Relaxed structures: BiOBr on GeBi2Te4

In the stack, the two sheets are strained by up to about 3% to share a cell.

The stack (Bi46Br24Ge11O24Te44), relaxed in r2SCAN+rVV10:
149
Lattice="11.5658 0 0 0.4038 15.5832 0 0 0 34.306" pbc="T T F"
Te 7.404 1.386 7.015
Te 3.234 2.803 7.016
Te 10.63 4.22 7.015
Te 6.461 5.635 7.015
Te 2.292 7.052 7.016
Te 9.69 8.471 7.015
Te 5.521 9.886 7.015
Te 1.352 11.303 7.016
Te 8.75 12.721 7.015
Te 4.579 14.136 7.015
Te 0.41 15.554 7.016
Bi 4.93 0.942 8.745
Bi 0.763 2.358 8.746
Bi 8.161 3.775 8.742
Bi 3.989 5.193 8.746
Bi 11.387 6.61 8.747
Bi 7.219 8.026 8.745
Bi 3.048 9.442 8.746
Bi 10.444 10.858 8.746
Bi 6.276 12.275 8.746
Bi 2.107 13.69 8.746
Bi 9.505 15.107 8.743
Te 2.467 0.47 10.847
Te 9.862 1.886 10.848
Te 5.692 3.302 10.848
Te 1.525 4.72 10.848
Te 8.92 6.134 10.846
Te 4.752 7.552 10.845
Te 0.584 8.971 10.845
Te 7.98 10.387 10.844
Te 3.814 11.804 10.844
Te 11.21 13.222 10.846
Te 7.039 14.638 10.846
Ge 7.388 1.428 12.5
Ge 3.242 2.829 12.492
Ge 10.624 4.241 12.496
Ge 6.46 5.676 12.506
Ge 2.293 7.087 12.494
Ge 9.678 8.497 12.499
Ge 5.517 9.912 12.506
Ge 1.343 11.341 12.495
Ge 8.73 12.754 12.499
Ge 4.583 14.156 12.497
Ge 11.968 15.58 12.497
Te 6.279 12.272 14.15
Te 4.93 0.944 14.157
Te 0.758 2.37 14.159
Te 8.155 3.782 14.158
Te 3.986 5.198 14.16
Te 11.383 6.619 14.157
Te 7.217 8.025 14.153
Te 3.049 9.446 14.156
Te 10.451 10.865 14.151
Te 2.111 13.698 14.156
Te 9.508 15.115 14.154
Bi 7.042 14.642 16.243
Bi 2.459 0.481 16.25
Bi 9.868 1.893 16.263
Bi 5.69 3.311 16.255
Bi 1.522 4.726 16.266
Bi 8.925 6.14 16.273
Bi 4.748 7.556 16.263
Bi 0.584 8.971 16.268
Bi 7.987 10.388 16.259
Bi 3.806 11.807 16.251
Bi 11.212 13.224 16.257
Te 11.554 0.032 17.996
Te 7.377 1.433 17.976
Te 3.209 2.874 17.988
Te 10.611 4.277 18.012
Te 6.445 5.692 17.996
Te 2.284 7.122 18.008
Te 9.683 8.524 18.008
Te 5.526 9.951 17.98
Te 1.349 11.373 17.996
Te 8.741 12.765 17.98
Te 4.567 14.208 17.96
Br 0.367 2.123 21.571
Br 4.234 2.106 21.595
Br 8.086 2.134 21.609
Br 0.46 6.015 21.576
Br 4.316 6.012 21.571
Br 8.183 6.018 21.579
Br 0.554 9.898 21.584
Br 4.396 9.912 21.604
Br 8.263 9.919 21.572
Br 0.664 13.797 21.577
Br 4.517 13.796 21.629
Br 8.366 13.827 21.603
Bi 2.234 0.17 23.197
Bi 6.092 0.169 23.198
Bi 9.948 0.169 23.194
Bi 2.335 4.066 23.191
Bi 6.193 4.066 23.193
Bi 10.048 4.065 23.188
Bi 2.438 7.959 23.189
Bi 6.295 7.959 23.193
Bi 10.15 7.959 23.187
Bi 2.538 11.855 23.194
Bi 6.396 11.854 23.198
Bi 10.252 11.854 23.193
O 2.287 2.118 24.447
O 10.001 2.118 24.45
O 2.388 6.011 24.447
O 6.244 6.015 24.447
O 10.1 6.015 24.448
O 6.345 9.907 24.449
O 10.199 9.909 24.447
O 10.302 13.805 24.448
O 0.31 0.17 24.464
O 4.163 0.17 24.467
O 8.023 0.172 24.467
O 6.144 2.12 24.453
O 0.413 4.066 24.462
O 4.266 4.066 24.461
O 8.122 4.068 24.464
O 0.51 7.96 24.462
O 4.367 7.96 24.462
O 8.221 7.962 24.46
O 2.487 9.906 24.452
O 0.608 11.856 24.464
O 4.467 11.855 24.467
O 8.324 11.857 24.464
O 2.588 13.804 24.452
O 6.447 13.804 24.455
Bi 0.359 2.119 25.721
Bi 4.214 2.118 25.721
Bi 8.071 2.118 25.721
Bi 0.46 6.013 25.719
Bi 4.315 6.013 25.72
Bi 8.172 6.013 25.719
Bi 0.561 9.907 25.72
Bi 4.415 9.908 25.72
Bi 8.273 9.907 25.72
Bi 0.662 13.804 25.722
Bi 4.517 13.804 25.721
Bi 8.373 13.805 25.722
Br 2.238 0.171 27.327
Br 6.094 0.171 27.327
Br 9.95 0.171 27.327
Br 2.34 4.067 27.327
Br 6.195 4.068 27.327
Br 10.051 4.067 27.327
Br 2.44 7.962 27.327
Br 6.296 7.962 27.327
Br 10.151 7.962 27.327
Br 2.54 11.857 27.327
Br 6.397 11.857 27.327
Br 10.252 11.858 27.327
